Relaxed structures: R3m MoS2(0001) on F-43m GaAs(111)A

7 cells of MoS2(0001) on 4 of GaAs(111)A, with [5-4-10] along [10-1]; the film is strained by −5.0% and −5.0% in the plane and +2.7% along its normal. The learned potential PET-MAD placed the film on the substrate, for up to three pairs of terminations. DFT then relaxed up to 6 Å on each side of the interface, with the rest of the substrate held and the rest of the film rigid, and the same atoms of each slab alone.

The interface (28 As, 28 Ga, 28 Mo and 56 S atoms), relaxed in r2SCAN+rVV10:
140
Lattice="7.9899 0 0 3.9949 6.9194 0 0 0 60.48" pbc="T T F"
Ga 7.988 0.003 7.075
As 3.997 2.302 7.941
As 7.989 2.205 8.366
As 5.909 5.815 8.354
As 10.079 5.814 8.361
Ga 3.997 0.145 9.023
Ga 2.13 3.381 9.017
Ga 5.86 3.387 9.022
Ga 4.004 6.919 9.583
As 9.984 3.462 11.548
As 7.991 6.913 11.55
As 5.996 3.461 11.551
As 3.994 6.918 11.886
Ga 1.998 1.153 12.439
Ga 5.992 1.153 12.439
Ga 3.995 4.613 12.439
Ga 7.99 4.613 12.439
As 1.998 1.153 14.886
As 5.992 1.153 14.886
As 3.995 4.613 14.886
As 7.99 4.613 14.886
Ga 3.995 2.307 15.701
Ga 7.99 2.307 15.701
Ga 5.992 5.766 15.701
Ga 9.987 5.766 15.701
As 3.995 2.307 18.147
As 7.99 2.307 18.147
As 5.992 5.766 18.147
As 9.987 5.766 18.147
Ga 0 0 18.963
Ga 3.995 0 18.963
Ga 1.998 3.46 18.963
Ga 5.992 3.46 18.963
As 0 0 21.409
As 3.995 0 21.409
As 1.998 3.46 21.409
As 5.992 3.46 21.409
Ga 1.998 1.153 22.225
Ga 5.992 1.153 22.225
Ga 3.995 4.613 22.225
Ga 7.99 4.613 22.225
As 2.001 1.144 24.663
As 6.014 1.159 24.663
As 4.006 4.625 24.663
As 8.01 4.617 24.679
Ga 4.002 2.309 25.447
Ga 8.009 2.305 25.527
Ga 6.003 5.763 25.527
Ga 10.009 5.782 25.53
As 3.997 2.3 27.939
As 8.004 2.031 28.004
As 5.766 5.892 28.005
As 10.299 5.944 28.004
Ga 6.154 3.535 28.109
Ga 9.852 3.579 28.127
Ga 8.021 6.729 28.126
S 6.483 0.313 31.322
S 1.349 1.287 31.319
S 4.2 2.28 31.346
S 7.04 3.272 31.323
S 9.907 4.246 31.318
S 4.759 5.243 31.325
S 7.627 6.242 31.317
Mo 3.057 0.963 32.94
Mo 5.911 1.952 32.944
Mo 8.761 2.938 32.929
Mo 3.627 3.928 32.942
Mo 6.479 4.922 32.93
Mo 9.338 5.905 32.926
Mo 4.198 6.895 32.931
S 6.481 0.299 34.543
S 1.341 1.293 34.543
S 7.052 3.275 34.543
S 9.899 4.256 34.54
S 4.77 5.249 34.544
S 7.627 6.232 34.54
S 4.197 2.28 34.554
S 4.764 0.633 37.698
S 7.617 1.622 37.698
S 2.481 2.61 37.698
S 5.334 3.599 37.698
S 8.188 4.587 37.698
S 11.041 5.576 37.698
S 5.905 6.564 37.698
Mo 6.477 0.303 39.3
Mo 1.341 1.292 39.3
Mo 4.194 2.28 39.3
Mo 7.048 3.269 39.3
Mo 9.901 4.257 39.3
Mo 4.765 5.246 39.3
Mo 7.618 6.234 39.3
S 4.765 0.633 40.905
S 7.619 1.621 40.905
S 2.482 2.61 40.905
S 5.336 3.598 40.905
S 8.189 4.587 40.905
S 11.043 5.575 40.905
S 5.906 6.564 40.905
S 3.052 0.963 44.066
S 5.905 1.951 44.066
S 8.759 2.94 44.066
S 3.622 3.928 44.066
S 6.476 4.917 44.066
S 9.329 5.905 44.066
S 4.193 6.894 44.066
Mo 4.765 0.633 45.669
Mo 7.618 1.621 45.669
Mo 2.482 2.61 45.669
Mo 5.335 3.598 45.669
Mo 8.189 4.587 45.669
Mo 11.043 5.575 45.669
Mo 5.906 6.564 45.669
S 3.053 0.962 47.273
S 5.906 1.951 47.273
S 8.76 2.939 47.273
S 3.624 3.928 47.273
S 6.477 4.916 47.273
S 9.331 5.905 47.273
S 4.194 6.893 47.273
S 6.464 0.309 50.323
S 1.328 1.298 50.323
S 4.181 2.286 50.323
S 7.035 3.275 50.323
S 9.888 4.263 50.323
S 4.752 5.252 50.323
S 7.605 6.24 50.323
Mo 3.04 0.966 51.926
Mo 5.894 1.955 51.926
Mo 8.747 2.943 51.926
Mo 3.611 3.932 51.926
Mo 6.464 4.92 51.926
Mo 9.318 5.909 51.926
Mo 4.182 6.897 51.926
S 6.465 0.308 53.533
S 1.329 1.297 53.533
S 4.182 2.285 53.533
S 7.036 3.274 53.533
S 9.889 4.262 53.533
S 4.753 5.251 53.533
S 7.607 6.239 53.533

The strained slab of R3m MoS2(0001) alone (28 Mo and 56 S atoms), relaxed in r2SCAN+rVV10:
84
Lattice="7.9899 0 0 3.9949 6.9194 0 0 0 35.84" pbc="T T F"
S 6.515 0.298 6.828
S 1.378 1.287 6.828
S 4.231 2.275 6.828
S 7.086 3.264 6.828
S 9.938 4.253 6.828
S 4.802 5.241 6.828
S 7.656 6.23 6.828
Mo 3.091 0.959 8.437
Mo 5.945 1.947 8.437
Mo 8.798 2.936 8.437
Mo 3.662 3.924 8.437
Mo 6.515 4.913 8.437
Mo 9.369 5.902 8.437
Mo 4.233 6.89 8.437
S 6.514 0.299 10.045
S 1.378 1.288 10.045
S 4.232 2.276 10.045
S 7.086 3.265 10.045
S 9.939 4.254 10.045
S 4.802 5.241 10.045
S 7.657 6.229 10.045
S 4.797 0.635 13.131
S 7.65 1.623 13.131
S 2.514 2.612 13.131
S 5.368 3.6 13.131
S 8.221 4.589 13.131
S 11.075 5.577 13.131
S 5.938 6.566 13.131
Mo 6.51 0.305 14.734
Mo 1.374 1.293 14.734
Mo 4.227 2.282 14.734
Mo 7.081 3.27 14.734
Mo 9.934 4.259 14.734
Mo 4.798 5.247 14.734
Mo 7.652 6.236 14.734
S 4.798 0.634 16.338
S 7.652 1.623 16.338
S 2.515 2.611 16.338
S 5.369 3.6 16.338
S 8.223 4.588 16.338
S 11.076 5.577 16.338
S 5.94 6.565 16.338
S 3.085 0.964 19.5
S 5.938 1.953 19.5
S 8.792 2.941 19.5
S 3.656 3.93 19.5
S 6.509 4.918 19.5
S 9.363 5.907 19.5
S 4.226 6.895 19.5
Mo 4.798 0.634 21.102
Mo 7.652 1.623 21.102
Mo 2.515 2.611 21.102
Mo 5.369 3.6 21.102
Mo 8.222 4.588 21.102
Mo 11.076 5.577 21.102
Mo 5.939 6.565 21.102
S 3.086 0.964 22.707
S 5.94 1.952 22.707
S 8.793 2.941 22.707
S 3.657 3.929 22.707
S 6.51 4.918 22.707
S 9.364 5.906 22.707
S 4.228 6.895 22.707
S 6.497 0.311 25.756
S 1.361 1.299 25.756
S 4.214 2.288 25.756
S 7.068 3.276 25.756
S 9.921 4.265 25.756
S 4.785 5.253 25.756
S 7.639 6.242 25.756
Mo 3.073 0.968 27.36
Mo 5.927 1.956 27.36
Mo 8.78 2.945 27.36
Mo 3.644 3.933 27.36
Mo 6.497 4.922 27.36
Mo 9.351 5.91 27.36
Mo 4.215 6.899 27.36
S 6.498 0.31 28.966
S 1.362 1.298 28.966
S 4.215 2.287 28.966
S 7.069 3.275 28.966
S 9.923 4.264 28.966
S 4.786 5.252 28.966
S 7.64 6.241 28.966

The interface (28 As, 28 Ga, 28 Mo and 56 S atoms), relaxed in r2SCAN+rVV10:
140
Lattice="7.9899 0 0 3.9949 6.9194 0 0 0 60.48" pbc="T T F"
As 4.051 2.331 6.84
As 7.944 2.33 6.842
As 5.997 5.704 6.837
Ga 0.418 0.232 7.939
Ga 3.59 0.231 7.936
Ga 2.004 2.982 7.936
Ga 5.997 3.459 7.917
As 9.989 3.481 10.345
As 8.008 6.909 10.348
As 11.969 6.908 10.348
As 5.994 3.458 10.371
Ga 1.998 1.155 11.173
Ga 5.993 1.17 11.169
Ga 4.011 4.605 11.17
Ga 7.975 4.605 11.169
As 1.998 1.153 13.627
As 5.992 1.153 13.627
As 3.995 4.613 13.627
As 7.99 4.613 13.627
Ga 3.995 2.307 14.442
Ga 7.99 2.307 14.442
Ga 5.992 5.766 14.442
Ga 9.987 5.766 14.442
As 3.995 2.307 16.889
As 7.99 2.307 16.889
As 5.992 5.766 16.889
As 9.987 5.766 16.889
Ga 0 0 17.704
Ga 3.995 0 17.704
Ga 1.998 3.46 17.704
Ga 5.992 3.46 17.704
As 0 0 20.15
As 3.995 0 20.15
As 1.998 3.46 20.15
As 5.992 3.46 20.15
Ga 1.998 1.153 20.966
Ga 5.992 1.153 20.966
Ga 3.995 4.613 20.966
Ga 7.99 4.613 20.966
As 1.998 1.153 23.412
As 5.992 1.153 23.412
As 3.995 4.613 23.412
As 7.99 4.613 23.412
Ga 5.993 5.767 23.879
Ga 4.02 2.295 24.332
Ga 7.969 2.292 24.33
Ga 9.989 5.793 24.331
As 6.01 5.764 26.17
As 4.096 2.276 26.894
As 7.94 2.259 26.896
As 10.004 5.86 26.893
Ga 2.02 3.467 27.105
Ga 6.038 3.793 27.61
Ga 4.304 6.749 27.611
Ga 7.709 6.766 27.6
As 6.025 5.769 29.279
S 1.482 0.509 31.63
S 4.339 1.485 31.613
S 7.199 2.47 31.613
S 2.058 3.459 31.625
S 4.899 4.435 31.634
S 7.781 5.433 31.628
S 10.617 6.42 31.612
Mo 3.199 0.163 33.223
Mo 6.054 1.152 33.223
Mo 8.903 2.15 33.244
Mo 3.765 3.122 33.245
Mo 6.624 4.12 33.223
Mo 9.487 5.107 33.243
Mo 4.341 6.096 33.223
S 1.488 0.491 34.838
S 4.343 1.472 34.841
S 7.185 2.473 34.84
S 4.914 4.45 34.838
S 7.762 5.436 34.837
S 10.624 6.431 34.841
S 2.058 3.459 34.855
S 3.209 0.165 37.987
S 6.062 1.153 37.987
S 8.916 2.142 37.987
S 3.78 3.13 37.987
S 6.633 4.119 37.987
S 9.487 5.107 37.987
S 4.35 6.096 37.987
Mo 7.776 0.823 39.59
Mo 2.639 1.812 39.59
Mo 5.493 2.8 39.59
Mo 8.346 3.789 39.59
Mo 3.21 4.777 39.59
Mo 6.064 5.766 39.59
Mo 8.917 6.754 39.59
S 3.21 0.165 41.194
S 6.064 1.153 41.194
S 8.917 2.142 41.194
S 3.781 3.13 41.194
S 6.635 4.118 41.194
S 9.488 5.107 41.194
S 4.352 6.095 41.194
S 1.497 0.494 44.356
S 4.35 1.483 44.356
S 7.204 2.471 44.356
S 2.068 3.46 44.356
S 4.921 4.448 44.356
S 7.774 5.437 44.356
S 10.628 6.425 44.356
Mo 3.21 0.164 45.958
Mo 6.064 1.153 45.958
Mo 8.917 2.141 45.958
Mo 3.781 3.13 45.958
Mo 6.634 4.118 45.958
Mo 9.488 5.107 45.958
Mo 4.351 6.095 45.958
S 1.498 0.494 47.563
S 4.352 1.483 47.563
S 7.205 2.471 47.563
S 2.069 3.459 47.563
S 4.922 4.448 47.563
S 7.776 5.436 47.563
S 10.629 6.425 47.563
S 7.763 0.829 50.612
S 2.626 1.818 50.612
S 5.48 2.806 50.612
S 8.333 3.795 50.612
S 3.197 4.783 50.612
S 6.051 5.772 50.612
S 8.904 6.76 50.612
Mo 1.485 0.498 52.216
Mo 4.339 1.486 52.216
Mo 7.192 2.475 52.216
Mo 2.056 3.463 52.216
Mo 4.91 4.452 52.216
Mo 7.763 5.44 52.216
Mo 10.617 6.429 52.216
S 7.764 0.828 53.822
S 2.627 1.817 53.822
S 5.481 2.805 53.822
S 8.335 3.794 53.822
S 3.198 4.782 53.822
S 6.052 5.771 53.822
S 8.905 6.759 53.822
